Relaxed surfaces of C4Ti6Al (Pmma)

Miller indices refer to the conventional cell with roughly a = 33.4 Å, b = 3.1 Å, c = 5.3 Å. A slab's termination, or an adsorbate's site, needn't be the most stable one. Unless it was free, the lattice is the bulk crystal's, which may come from another functional.

A (100) slab with F added as an adsorbate (Al8C32FTi48), relaxed in r2SCAN with the first 44 atoms held:
89
Lattice="3.0658 5.2818 0 -3.0658 5.2818 0 0 0 46.0712" pbc="T T F"
Al 0 0.039 6.14
Al 0 5.32 6.14
Al -1.533 7.907 6.16
Al 1.533 7.907 6.16
Ti 0 1.76 8.403
Ti -1.533 4.432 8.357
Ti 1.533 4.432 8.357
Ti 0 7.042 8.403
C 0 3.537 9.513
C -1.533 6.192 9.52
C 1.533 6.192 9.52
C 0 8.818 9.513
Ti -1.533 2.714 10.699
Ti 1.533 2.714 10.699
Ti 0 5.235 10.769
Ti 0 10.517 10.769
C -1.533 4.418 12.023
C 1.533 4.418 12.023
Ti 0 3.572 13.297
Ti -1.533 6.124 13.325
Ti 1.533 6.124 13.325
Ti 0 8.854 13.297
C 0 0 14.51
C -1.533 2.641 14.51
C 1.533 2.641 14.51
C 0 5.282 14.51
Ti 0 1.71 15.723
Ti -1.533 4.439 15.695
Ti 1.533 4.439 15.695
Ti 0 6.992 15.723
C -1.533 6.146 16.997
C 1.533 6.146 16.997
Ti 0 0.047 18.25
Ti 0 5.329 18.25
Ti -1.533 7.85 18.32
Ti 1.533 7.85 18.32
C 0 1.746 19.515
C -1.533 4.369 19.51
C 1.533 4.369 19.51
C 0 7.028 19.515
Ti 0 3.522 20.616
Ti 0 8.804 20.616
Ti -1.533 6.131 20.652
Ti 1.533 6.131 20.652
Al 0 5.263 22.92
Al -1.533 7.918 22.919
Al 1.533 7.918 22.919
Al 0 10.545 22.92
Ti 0 3.523 25.222
Ti -1.533 6.134 25.186
Ti 1.533 6.134 25.186
Ti 0 8.804 25.222
C 0 1.748 26.324
C -1.533 4.37 26.325
C 1.533 4.37 26.325
C 0 7.03 26.324
Ti -1.533 7.852 27.519
Ti 1.533 7.852 27.519
Ti 0 0.049 27.587
Ti 0 5.33 27.587
C -1.533 6.145 28.841
C 1.533 6.145 28.841
Ti 0 1.71 30.114
Ti -1.533 4.439 30.142
Ti 1.533 4.439 30.142
Ti 0 6.991 30.116
C 0 -0.001 31.327
C -1.533 2.641 31.333
C 1.533 2.641 31.333
C 0 5.28 31.324
Ti 0 3.572 32.535
Ti -1.533 6.122 32.511
Ti 1.533 6.122 32.511
Ti 0 8.853 32.538
C -1.531 4.419 33.816
C 1.531 4.419 33.816
Ti -1.517 2.73 35.135
Ti 1.517 2.73 35.135
Ti 0 5.227 35.062
Ti 0 10.522 35.062
C -1.536 6.192 36.337
C 1.536 6.192 36.337
C 0 8.826 36.343
C 0 3.543 36.363
Ti 0 1.754 37.436
Ti 0 7.046 37.373
Ti -1.55 4.444 37.477
Ti 1.55 4.444 37.477
F 0 0.024 38.693

A (100) slab with F added as an adsorbate (Al8C32FTi48), relaxed in r2SCAN with the first 44 atoms held:
89
Lattice="3.0658 5.2818 0 -3.0658 5.2818 0 0 0 46.0712" pbc="T T F"
Al 0 0.039 6.14
Al 0 5.32 6.14
Al -1.533 7.907 6.16
Al 1.533 7.907 6.16
Ti 0 1.76 8.403
Ti -1.533 4.432 8.357
Ti 1.533 4.432 8.357
Ti 0 7.042 8.403
C 0 3.537 9.513
C -1.533 6.192 9.52
C 1.533 6.192 9.52
C 0 8.818 9.513
Ti -1.533 2.714 10.699
Ti 1.533 2.714 10.699
Ti 0 5.235 10.769
Ti 0 10.517 10.769
C -1.533 4.418 12.023
C 1.533 4.418 12.023
Ti 0 3.572 13.297
Ti -1.533 6.124 13.325
Ti 1.533 6.124 13.325
Ti 0 8.854 13.297
C 0 0 14.51
C -1.533 2.641 14.51
C 1.533 2.641 14.51
C 0 5.282 14.51
Ti 0 1.71 15.723
Ti -1.533 4.439 15.695
Ti 1.533 4.439 15.695
Ti 0 6.992 15.723
C -1.533 6.146 16.997
C 1.533 6.146 16.997
Ti 0 0.047 18.25
Ti 0 5.329 18.25
Ti -1.533 7.85 18.32
Ti 1.533 7.85 18.32
C 0 1.746 19.515
C -1.533 4.369 19.51
C 1.533 4.369 19.51
C 0 7.028 19.515
Ti 0 3.522 20.616
Ti 0 8.804 20.616
Ti -1.533 6.131 20.652
Ti 1.533 6.131 20.652
Al 0 5.26 22.919
Al -1.533 7.915 22.919
Al 1.533 7.915 22.919
Al 0 10.542 22.919
Ti 0 3.519 25.222
Ti -1.533 6.13 25.186
Ti 1.533 6.13 25.186
Ti 0 8.801 25.222
C 0 1.744 26.324
C -1.533 4.367 26.325
C 1.533 4.367 26.325
C 0 7.026 26.324
Ti -1.533 7.849 27.519
Ti 1.533 7.849 27.519
Ti 0 0.045 27.586
Ti 0 5.327 27.587
C -1.533 6.142 28.842
C 1.533 6.142 28.842
Ti 0 1.706 30.113
Ti -1.533 4.436 30.142
Ti 1.533 4.436 30.142
Ti 0 6.987 30.118
C 0 5.278 31.326
C -1.533 7.92 31.331
C 1.533 7.92 31.331
C 0 10.559 31.326
Ti 0 3.566 32.528
Ti -1.538 6.118 32.516
Ti 1.538 6.118 32.516
Ti 0 8.852 32.539
C -1.535 4.414 33.816
C 1.535 4.414 33.816
Ti 0 5.216 35.036
Ti -1.542 2.704 35.122
Ti 1.542 2.704 35.122
Ti 0 10.501 35.106
C 0 3.519 36.242
C -1.535 6.177 36.359
C 1.535 6.177 36.359
C 0 8.808 36.402
Ti 0 1.791 37.423
Ti 0 6.999 37.359
Ti -1.458 4.395 37.478
Ti 1.458 4.395 37.478
F 0 3.452 38.785
